Relaxed surfaces of AlV3Ca8O16 (P-1)

Miller indices refer to the conventional cell with roughly a = 7.5 Å, b = 7.4 Å, c = 6.5 Å, alpha = 106.5°, beta = 106.7°, gamma = 90.0°. A slab's termination, or an adsorbate's site, needn't be the most stable one. Unless it was free, the lattice is the bulk crystal's, which may come from another functional.

A (001) slab (2 Al, 16 Ca, 32 O and 6 V atoms, net moment 4 μB), relaxed in r2SCAN+U:
56
Lattice="7.3817 0 0 -0.0337 7.4625 0 0 0 24.9649" pbc="T T F"
O 3.656 0.055 6.239
O 7.128 3.861 6.335
O 0.069 7.392 6.307
O 3.689 3.519 6.35
Ca 1.97 1.676 6.525
Ca 5.528 1.873 6.52
Ca 1.861 5.801 6.494
Ca 5.629 5.866 6.499
O 0.283 1.909 8.114
V -0.013 3.76 8.113
O 1.771 4.064 8.086
O 3.978 5.579 8.105
O 5.556 0.28 8.152
V 3.686 3.725 8.172
Al 0.026 0.029 8.264
O 5.533 3.414 8.335
O 7.082 5.609 8.318
O 1.841 7.203 8.29
V 3.692 7.449 8.296
O 3.393 1.858 8.369
Ca 5.583 1.794 10.03
Ca 1.765 1.89 10.042
Ca 1.756 5.562 10.01
Ca 5.466 5.563 10.036
O 3.525 3.848 10.135
O 7.35 0.137 10.162
O 0.055 3.672 10.159
O 3.798 7.347 10.218
O 1.653 5.701 12.249
O 1.959 1.738 12.333
O 5.428 1.913 12.309
O 5.516 5.448 12.306
Ca 0.018 0.021 12.432
Ca 3.719 3.696 12.427
Ca 7.283 3.792 12.438
Ca 3.728 0.023 12.458
O 7.333 2.171 14.132
O 2.091 3.729 14.098
O 5.75 7.439 14.15
V 1.759 5.599 14.172
Al 5.459 5.557 14.203
O 3.609 5.845 14.178
V 1.798 1.861 14.296
O 7.31 5.306 14.316
O 1.506 0.006 14.362
O 3.713 1.522 14.383
V 5.497 1.825 14.355
O 5.201 3.677 14.354
Ca 7.337 3.713 15.948
Ca 3.514 3.91 15.943
Ca 3.589 7.246 15.974
Ca 7.204 7.183 15.969
O 5.738 1.726 16.133
O 1.794 2.066 16.117
O 1.829 5.531 16.23
O 5.381 5.656 16.16

A (001) slab with H added as an adsorbate (2 Al, 16 Ca, 1 H, 32 O and 6 V atoms, net moment 5 μB), relaxed in r2SCAN+U with the first 20 atoms held:
57
Lattice="7.3817 0 0 -0.0337 7.4625 0 0 0 24.9649" pbc="T T F"
O 3.656 0.055 6.239
O 7.128 3.861 6.335
O 0.069 7.392 6.307
O 3.689 3.519 6.35
Ca 1.97 1.676 6.525
Ca 5.528 1.873 6.52
Ca 1.861 5.801 6.494
Ca 5.629 5.866 6.499
O 0.283 1.909 8.114
V -0.013 3.76 8.113
O 1.771 4.064 8.086
O 3.978 5.579 8.105
O 5.556 0.28 8.152
V 3.686 3.725 8.172
Al 0.026 0.029 8.264
O 5.533 3.414 8.335
O 7.082 5.609 8.318
O 1.841 7.203 8.29
V 3.692 7.449 8.296
O 3.393 1.858 8.369
Ca 1.762 5.548 9.948
Ca 5.585 1.799 9.998
Ca 1.758 1.892 10.067
O 3.542 3.838 10.139
Ca 5.472 5.57 10.055
O 7.374 0.123 10.166
O 0.043 3.696 10.157
O 3.767 7.352 10.228
O 5.523 1.888 12.243
O 1.811 5.48 12.21
O 5.546 5.623 12.318
O 1.837 1.888 12.361
Ca 3.868 0.015 12.499
Ca 7.295 0.145 12.465
Ca 3.694 3.569 12.476
Ca 7.189 3.712 12.473
V 1.825 5.57 13.921
O 3.724 1.576 14.232
O 5.244 3.785 14.245
Al 5.519 5.607 14.232
O 1.453 7.386 14.221
V 5.54 1.904 14.345
O 7.345 2.178 14.273
O 0.008 5.281 14.347
O 3.635 5.913 14.348
O 5.772 7.444 14.306
V 1.847 1.849 14.387
O 2.194 3.758 14.391
Ca 3.955 0.036 15.98
Ca 7.212 3.782 16.024
Ca 3.801 3.948 15.998
Ca -0.032 7.223 15.954
O 1.835 1.663 16.15
O 5.475 1.955 16.261
O 5.515 5.599 16.252
O 1.657 5.443 16.799
H 1.728 5.562 17.752

A (001) slab with H added as an adsorbate (2 Al, 16 Ca, 1 H, 32 O and 6 V atoms, net moment 5 μB), relaxed in r2SCAN+U with the first 20 atoms held:
57
Lattice="7.3817 0 0 -0.0337 7.4625 0 0 0 24.9649" pbc="T T F"
O 3.656 0.055 6.239
O 7.128 3.861 6.335
O 0.069 7.392 6.307
O 3.689 3.519 6.35
Ca 1.97 1.676 6.525
Ca 5.528 1.873 6.52
Ca 1.861 5.801 6.494
Ca 5.629 5.866 6.499
O 0.283 1.909 8.114
V -0.013 3.76 8.113
O 1.771 4.064 8.086
O 3.978 5.579 8.105
O 5.556 0.28 8.152
V 3.686 3.725 8.172
Al 0.026 0.029 8.264
O 5.533 3.414 8.335
O 7.082 5.609 8.318
O 1.841 7.203 8.29
V 3.692 7.449 8.296
O 3.393 1.858 8.369
Ca 5.579 1.794 10.005
Ca 1.778 5.557 9.995
Ca 5.47 5.563 10.037
Ca 1.76 1.898 10.06
O 3.542 3.857 10.129
O 7.366 0.138 10.169
O 0.05 3.665 10.157
O 3.754 7.346 10.226
O 5.318 1.857 12.25
O 1.763 5.546 12.253
O 5.64 5.546 12.278
O 1.931 1.908 12.374
Ca 0.025 3.812 12.444
Ca 7.347 7.334 12.44
Ca 3.591 0.032 12.472
Ca 3.62 3.811 12.45
V 5.498 1.855 14.068
O 7.271 2.176 14.201
Al 5.538 5.585 14.17
O 3.688 5.857 14.16
O 1.544 7.456 14.186
O 2.138 3.715 14.349
O 5.233 3.751 14.266
O 0.01 5.319 14.31
V 1.855 5.581 14.268
O 5.8 7.432 14.279
V 1.826 1.858 14.407
O 3.745 1.559 14.527
Ca 7.22 3.743 15.944
Ca 0.05 7.217 15.935
Ca 3.773 3.891 15.995
Ca 3.827 7.236 15.99
O 1.527 1.805 16.17
O 5.503 5.592 16.208
O 1.968 5.684 16.232
O 5.479 2.096 16.686
H 5.717 1.924 17.602

A (001) slab with H added as an adsorbate (2 Al, 16 Ca, 1 H, 32 O and 6 V atoms, net moment 5 μB), relaxed in r2SCAN+U with the first 20 atoms held:
57
Lattice="7.3817 0 0 -0.0337 7.4625 0 0 0 24.9649" pbc="T T F"
O 3.656 0.055 6.239
O 7.128 3.861 6.335
O 0.069 7.392 6.307
O 3.689 3.519 6.35
Ca 1.97 1.676 6.525
Ca 5.528 1.873 6.52
Ca 1.861 5.801 6.494
Ca 5.629 5.866 6.499
O 0.283 1.909 8.114
V -0.013 3.76 8.113
O 1.771 4.064 8.086
O 3.978 5.579 8.105
O 5.556 0.28 8.152
V 3.686 3.725 8.172
Al 0.026 0.029 8.264
O 5.533 3.414 8.335
O 7.082 5.609 8.318
O 1.841 7.203 8.29
V 3.692 7.449 8.296
O 3.393 1.858 8.369
Ca 5.59 1.784 9.999
Ca 1.75 5.559 9.954
Ca 1.772 1.894 10.065
O 3.512 3.852 10.138
Ca 5.47 5.558 10.057
O 7.354 0.137 10.161
O 0.063 3.686 10.168
O 3.791 7.339 10.221
O 5.453 1.88 12.245
O 1.623 5.795 12.205
O 5.51 5.425 12.318
O 1.93 1.745 12.352
Ca 3.827 0.049 12.49
Ca 7.364 0.178 12.456
Ca 3.783 3.588 12.453
Ca 7.199 3.723 12.481
V 1.772 5.627 13.909
O 7.322 2.114 14.142
O 2.161 3.797 14.092
Al 5.494 5.538 14.224
O 5.753 7.369 14.172
V 5.505 1.789 14.34
O 3.604 5.873 14.288
O 3.695 1.542 14.369
V 1.817 1.868 14.378
O 5.231 3.703 14.366
O -0.01 5.248 14.406
O 1.462 7.43 14.448
Ca 3.583 3.962 15.912
Ca 7.07 3.604 15.98
Ca 7.177 7.192 15.993
Ca 3.813 7.333 16.024
O 1.739 2.208 16.123
O 5.664 1.648 16.246
O 5.437 5.597 16.235
O 2.014 5.749 16.804
H 1.946 5.585 17.75

A (001) slab with H added as an adsorbate (2 Al, 16 Ca, 1 H, 32 O and 6 V atoms, net moment 5 μB), relaxed in r2SCAN+U with the first 20 atoms held:
57
Lattice="7.3817 0 0 -0.0337 7.4625 0 0 0 24.9649" pbc="T T F"
O 3.656 0.055 6.239
O 7.128 3.861 6.335
O 0.069 7.392 6.307
O 3.689 3.519 6.35
Ca 1.97 1.676 6.525
Ca 5.528 1.873 6.52
Ca 1.861 5.801 6.494
Ca 5.629 5.866 6.499
O 0.283 1.909 8.114
V -0.013 3.76 8.113
O 1.771 4.064 8.086
O 3.978 5.579 8.105
O 5.556 0.28 8.152
V 3.686 3.725 8.172
Al 0.026 0.029 8.264
O 5.533 3.414 8.335
O 7.082 5.609 8.318
O 1.841 7.203 8.29
V 3.692 7.449 8.296
O 3.393 1.858 8.369
Ca 1.744 1.898 9.977
Ca 1.761 5.563 10.036
Ca 5.467 5.563 10.01
Ca 5.579 1.805 10.051
O 3.529 3.859 10.134
O 7.358 0.124 10.171
O 0.052 3.668 10.16
O 3.801 7.339 10.222
O 1.954 1.743 12.241
O 5.388 1.958 12.287
O 5.542 5.51 12.299
O 1.673 5.609 12.277
Ca 3.872 0.01 12.484
Ca 7.221 3.814 12.469
Ca 3.718 3.856 12.454
Ca 7.325 7.303 12.451
V 1.836 1.843 13.965
O 0.016 2.185 14.22
O 3.627 5.842 14.167
O 5.719 7.449 14.165
V 5.505 1.881 14.349
O 2.098 3.681 14.261
O 5.221 3.716 14.334
O 7.327 5.33 14.33
V 1.785 5.602 14.301
Al 5.476 5.575 14.27
O 1.502 0.047 14.383
O 3.608 1.561 14.469
Ca 7.336 3.702 15.998
Ca 3.584 3.82 16.028
Ca 3.716 7.3 15.995
Ca 7.163 7.309 15.984
O 5.668 1.703 16.229
O 1.901 5.596 16.233
O 5.42 5.655 16.187
O 1.79 2.292 16.804
H 1.727 2.087 17.742

A (001) slab with H added as an adsorbate (2 Al, 16 Ca, 1 H, 32 O and 6 V atoms, net moment 5 μB), relaxed in r2SCAN+U with the first 20 atoms held:
57
Lattice="7.3817 0 0 -0.0337 7.4625 0 0 0 24.9649" pbc="T T F"
O 3.656 0.055 6.239
O 7.128 3.861 6.335
O 0.069 7.392 6.307
O 3.689 3.519 6.35
Ca 1.97 1.676 6.525
Ca 5.528 1.873 6.52
Ca 1.861 5.801 6.494
Ca 5.629 5.866 6.499
O 0.283 1.909 8.114
V -0.013 3.76 8.113
O 1.771 4.064 8.086
O 3.978 5.579 8.105
O 5.556 0.28 8.152
V 3.686 3.725 8.172
Al 0.026 0.029 8.264
O 5.533 3.414 8.335
O 7.082 5.609 8.318
O 1.841 7.203 8.29
V 3.692 7.449 8.296
O 3.393 1.858 8.369
Ca 5.569 1.802 10.031
Ca 1.756 1.884 10.028
Ca 1.765 5.55 10.025
Ca 5.467 5.574 10.005
O 3.55 3.853 10.137
O 7.374 0.14 10.16
O 0.043 3.679 10.161
O 3.753 7.337 10.226
O 5.662 5.666 12.211
O 1.959 1.842 12.273
O 5.452 1.832 12.319
Ca 7.307 0.114 12.438
O 1.771 5.429 12.355
Ca 3.723 0.053 12.489
Ca 3.611 3.612 12.459
Ca 7.277 3.758 12.461
Al 5.534 5.612 13.986
O 0.03 2.148 14.134
O 5.205 3.804 14.189
V 1.802 5.551 14.207
O 1.504 7.404 14.167
V 1.849 1.794 14.278
O 3.738 5.884 14.292
O 3.664 1.531 14.369
V 5.54 1.875 14.397
O 2.131 3.683 14.377
O 5.808 7.418 14.363
O 7.281 5.271 14.465
Ca 3.769 3.966 15.925
Ca 0.241 3.574 15.972
Ca 0.05 7.272 15.973
Ca 3.519 7.371 16.016
O 1.682 1.667 16.228
O 5.631 2.097 16.158
O 1.869 5.626 16.209
O 5.255 5.8 16.855
H 5.328 5.692 17.809

A (001) slab (2 Al, 16 Ca, 32 O and 6 V atoms, net moment 4 μB), relaxed in r2SCAN+U with the first 20 atoms held:
56
Lattice="7.3817 0 0 -0.0337 7.4625 0 0 0 24.9649" pbc="T T F"
O 3.656 0.055 6.239
O 7.128 3.861 6.335
O 0.069 7.392 6.307
O 3.689 3.519 6.35
Ca 1.97 1.676 6.525
Ca 5.528 1.873 6.52
Ca 1.861 5.801 6.494
Ca 5.629 5.866 6.499
O 0.283 1.909 8.114
V -0.013 3.76 8.113
O 1.771 4.064 8.086
O 3.978 5.579 8.105
O 5.556 0.28 8.152
V 3.686 3.725 8.172
Al 0.026 0.029 8.264
O 5.533 3.414 8.335
O 7.082 5.609 8.318
O 1.841 7.203 8.29
V 3.692 7.449 8.296
O 3.393 1.858 8.369
Ca 5.577 1.792 10.029
Ca 1.761 1.892 10.043
Ca 1.761 5.562 10.01
Ca 5.47 5.564 10.033
O 3.531 3.848 10.134
O 7.346 0.137 10.163
O 0.056 3.67 10.157
O 3.795 7.351 10.221
O 1.932 1.765 12.322
O 5.409 1.901 12.332
O 5.551 5.441 12.287
O 1.679 5.685 12.258
Ca 3.709 3.723 12.432
Ca 7.329 3.798 12.432
Ca -0.016 7.456 12.433
Ca 3.682 0.024 12.46
O -0.004 2.168 14.132
O 2.105 3.703 14.133
V 1.774 5.6 14.221
Al 5.476 5.551 14.175
O 3.612 5.838 14.164
O 5.744 7.393 14.154
V 5.491 1.826 14.29
V 1.794 1.869 14.334
O 5.203 3.715 14.34
O 7.342 5.3 14.321
O 1.504 0.03 14.355
O 3.631 1.524 14.381
Ca 3.564 3.9 15.949
Ca 7.209 3.704 15.954
Ca 7.187 7.228 15.964
Ca 3.705 7.25 15.966
O 5.688 1.725 16.119
O 1.721 2.062 16.128
O 1.887 5.563 16.215
O 5.415 5.626 16.181
